Relaxed structures: Fm-3m NiSi2(111) on F-43m ZnS(111)B

4 cells of NiSi2(111) on 4 of ZnS(111)B, with [1-10] along [10-1]; the film is strained by −0.1% and −0.1% in the plane and +0.2% along its normal. The learned potential PET-MAD placed the film on the substrate, for up to three pairs of terminations. DFT then relaxed up to 6 Å on each side of the interface, with the rest of the substrate held and the rest of the film rigid, and the same atoms of each slab alone.

The interface (16 Ni, 32 S, 32 Si and 32 Zn atoms), relaxed in r2SCAN+rVV10:
112
Lattice="7.595 0 0 3.7975 6.5775 0 0 0 50.4" pbc="T T F"
Zn 5.695 1.235 7.546
Zn 3.918 4.321 7.545
Zn 7.482 4.325 7.546
S 3.657 2.116 7.644
S 7.733 2.116 7.646
S 5.697 5.645 7.649
S 9.497 5.485 7.689
Zn 3.785 2.186 9.966
Zn 7.609 2.187 9.967
Zn 5.697 5.496 9.968
Zn 9.496 5.483 10.067
S 0.006 0.004 10.794
S 3.794 0.004 10.794
S 1.9 3.284 10.794
S 5.697 3.288 10.779
Zn 0 0 13.112
Zn 3.798 0 13.112
Zn 1.899 3.289 13.112
Zn 5.696 3.289 13.112
S 1.899 1.096 13.888
S 5.696 1.096 13.888
S 3.798 4.385 13.888
S 7.595 4.385 13.888
Zn 1.899 1.096 16.213
Zn 5.696 1.096 16.213
Zn 3.798 4.385 16.213
Zn 7.595 4.385 16.213
S 3.798 2.192 16.988
S 7.595 2.192 16.988
S 5.696 5.481 16.988
S 9.494 5.481 16.988
Zn 3.798 2.192 19.314
Zn 7.595 2.192 19.314
Zn 5.696 5.481 19.314
Zn 9.494 5.481 19.314
S 0 0 20.089
S 3.798 0 20.089
S 1.899 3.289 20.089
S 5.696 3.289 20.089
Zn 0 0 22.414
Zn 3.798 0 22.414
Zn 1.899 3.289 22.414
Zn 5.696 3.289 22.414
S 1.899 1.096 23.189
S 5.696 1.096 23.189
S 3.798 4.385 23.189
S 7.595 4.385 23.189
Zn 1.905 1.08 25.497
Zn 5.702 1.102 25.523
Zn 3.812 4.404 25.512
Zn 7.593 4.404 25.511
S 3.785 2.203 26.247
S 7.62 2.203 26.245
S 5.704 5.491 26.34
S 9.5 5.482 26.286
Zn 7.704 2.25 28.547
Zn 3.713 2.251 28.551
Zn 9.507 5.434 28.605
Zn 5.711 5.529 28.694
S 5.71 3.255 29.271
S 3.853 0.06 29.418
S 7.569 0.058 29.409
S 9.505 3.316 29.547
Zn 5.713 1.274 30.642
Si 9.49 3.352 32.164
Si 0.035 0.044 32.27
Si 3.752 0.043 32.269
Si 5.691 3.409 32.315
Ni 1.896 1.169 32.977
Ni 5.692 1.16 32.957
Ni 3.787 4.454 32.982
Ni 7.601 4.452 32.98
Si 3.785 2.268 33.711
Si 7.603 2.266 33.713
Si 9.492 5.541 33.71
Si 5.696 5.554 33.75
Si 1.893 1.166 35.28
Si 5.691 1.165 35.276
Si 3.788 4.455 35.283
Si 7.592 4.454 35.282
Ni 3.796 2.261 36.065
Ni 7.589 2.262 36.066
Ni 5.691 5.55 36.082
Ni 9.488 5.556 36.068
Si 9.491 3.361 36.846
Si 3.794 0.072 36.853
Si 7.59 0.072 36.852
Si 5.694 3.358 36.852
Si 3.789 2.262 38.409
Si 7.586 2.262 38.409
Si 5.687 5.551 38.409
Si 9.485 5.551 38.409
Ni 3.788 0.069 39.161
Ni 7.585 0.069 39.161
Ni 5.687 3.358 39.161
Ni 9.484 3.358 39.161
Si 1.889 1.166 39.959
Si 5.687 1.166 39.959
Si 3.788 4.454 39.959
Si 7.585 4.454 39.959
Si 3.787 0.066 41.525
Si 7.585 0.066 41.525
Si 5.686 3.355 41.525
Si 9.484 3.355 41.525
Ni 1.888 1.163 42.247
Ni 5.686 1.163 42.247
Ni 3.787 4.451 42.247
Ni 7.584 4.451 42.247
Si 3.788 2.259 43.008
Si 7.585 2.259 43.008
Si 5.686 5.548 43.008
Si 9.484 5.548 43.008

The strained slab of Fm-3m NiSi2(111) alone (16 Ni and 32 Si atoms), relaxed in r2SCAN+rVV10:
48
Lattice="7.595 0 0 3.7975 6.5775 0 0 0 24" pbc="T T F"
Si 3.813 0.076 6.665
Si 7.611 0.076 6.665
Si 5.712 3.365 6.665
Si 9.509 3.365 6.665
Ni 1.914 1.173 7.381
Ni 5.712 1.173 7.381
Ni 3.813 4.461 7.381
Ni 7.611 4.461 7.381
Si 3.814 2.269 8.079
Si 7.612 2.269 8.079
Si 5.713 5.558 8.079
Si 9.51 5.558 8.079
Si 1.91 1.169 9.658
Si 5.707 1.169 9.658
Si 3.809 4.458 9.658
Si 7.606 4.458 9.658
Ni 3.81 2.266 10.444
Ni 7.608 2.266 10.444
Ni 5.709 5.555 10.444
Ni 9.507 5.555 10.444
Si 3.813 0.075 11.219
Si 7.61 0.075 11.219
Si 5.712 3.363 11.219
Si 9.509 3.363 11.219
Si 3.812 2.265 12.777
Si 7.609 2.265 12.777
Si 5.711 5.554 12.777
Si 9.508 5.554 12.777
Ni 3.811 0.073 13.529
Ni 7.609 0.073 13.529
Ni 5.71 3.362 13.529
Ni 9.507 3.362 13.529
Si 1.912 1.169 14.327
Si 5.71 1.169 14.327
Si 3.811 4.458 14.327
Si 7.609 4.458 14.327
Si 3.811 0.07 15.893
Si 7.608 0.07 15.893
Si 5.709 3.358 15.893
Si 9.507 3.358 15.893
Ni 1.911 1.166 16.615
Ni 5.709 1.166 16.615
Ni 3.81 4.455 16.615
Ni 7.608 4.455 16.615
Si 3.811 2.263 17.376
Si 7.608 2.263 17.376
Si 5.71 5.552 17.376
Si 9.507 5.552 17.376

The interface (16 Ni, 32 S, 32 Si and 32 Zn atoms), relaxed in r2SCAN+rVV10:
112
Lattice="7.595 0 0 3.7975 6.5775 0 0 0 50.4" pbc="T T F"
S 5.033 0.703 6.766
Zn 3.96 1.877 8.36
Zn 9.3 5.765 8.368
Zn 7.683 2.244 9.067
S 2.047 3.372 9.122
Zn 5.662 5.463 9.334
S 7.522 0.006 9.464
S 5.664 3.227 9.46
S 7.532 6.544 9.734
Zn 1.961 3.324 11.55
Zn 7.583 0.013 11.813
Zn 5.701 3.275 11.812
Zn 7.558 6.557 11.99
S 3.797 4.386 12.54
S 5.692 1.096 12.6
S 1.864 1.172 12.561
S 7.644 4.317 12.56
Zn 1.899 1.096 14.891
Zn 5.696 1.096 14.891
Zn 3.798 4.385 14.891
Zn 7.595 4.385 14.891
S 3.798 2.192 15.667
S 7.595 2.192 15.667
S 5.696 5.481 15.667
S 9.494 5.481 15.667
Zn 3.798 2.192 17.992
Zn 7.595 2.192 17.992
Zn 5.696 5.481 17.992
Zn 9.494 5.481 17.992
S 0 0 18.767
S 3.798 0 18.767
S 1.899 3.289 18.767
S 5.696 3.289 18.767
Zn 0 0 21.093
Zn 3.798 0 21.093
Zn 1.899 3.289 21.093
Zn 5.696 3.289 21.093
S 1.899 1.096 21.868
S 5.696 1.096 21.868
S 3.798 4.385 21.868
S 7.595 4.385 21.868
Zn 1.899 1.096 24.193
Zn 5.696 1.096 24.193
Zn 3.798 4.385 24.193
Zn 7.595 4.385 24.193
S 3.798 2.192 24.968
S 7.595 2.192 24.968
S 5.696 5.481 24.968
S 9.494 5.481 24.968
Zn 3.745 2.163 27.271
Zn 7.642 2.164 27.27
Zn 5.695 5.538 27.27
Zn 9.49 5.48 27.375
S 5.693 3.288 27.866
S 0.036 0.022 28.144
S 3.756 0.022 28.15
S 1.896 3.243 28.15
Zn 5.688 3.286 30.12
Zn 0.347 0.203 30.562
Zn 3.446 0.199 30.573
Zn 1.893 2.891 30.574
S 5.693 1.085 30.812
S 3.785 4.392 30.812
S 7.594 4.388 30.812
Si 1.893 1.096 32.456
Si 5.692 1.148 32.985
Si 3.838 4.36 32.985
Si 7.545 4.359 32.986
Ni 0.048 0.031 33.636
Ni 3.741 0.029 33.633
Ni 1.893 3.229 33.633
Ni 5.689 3.287 33.819
Si 9.489 5.481 34.191
Si 3.768 2.178 34.368
Si 7.609 2.181 34.367
Si 5.691 5.503 34.367
Si 0.027 0.018 35.906
Si 3.77 0.02 35.905
Si 1.901 3.258 35.905
Si 5.698 3.292 36.023
Ni 9.492 5.482 36.621
Ni 3.792 2.191 36.752
Ni 7.601 2.191 36.751
Ni 5.696 5.491 36.751
Si 1.897 1.098 37.48
Si 5.695 1.085 37.46
Si 3.785 4.393 37.46
Si 7.606 4.393 37.461
Si 3.803 2.197 39.039
Si 7.6 2.197 39.039
Si 5.701 5.486 39.039
Si 9.499 5.486 39.039
Ni 1.903 1.101 39.791
Ni 5.701 1.101 39.791
Ni 3.802 4.389 39.791
Ni 7.599 4.389 39.791
Si 0.004 0.004 40.589
Si 3.802 0.004 40.589
Si 1.903 3.293 40.589
Si 5.701 3.293 40.589
Si 1.903 1.104 42.155
Si 5.7 1.104 42.155
Si 3.801 4.393 42.155
Si 7.599 4.393 42.155
Ni 3.801 0.007 42.877
Ni 7.598 0.007 42.877
Ni 5.7 3.296 42.877
Ni 9.497 3.296 42.877
Si 3.801 2.199 43.638
Si 7.599 2.199 43.638
Si 5.7 5.488 43.638
Si 9.498 5.488 43.638
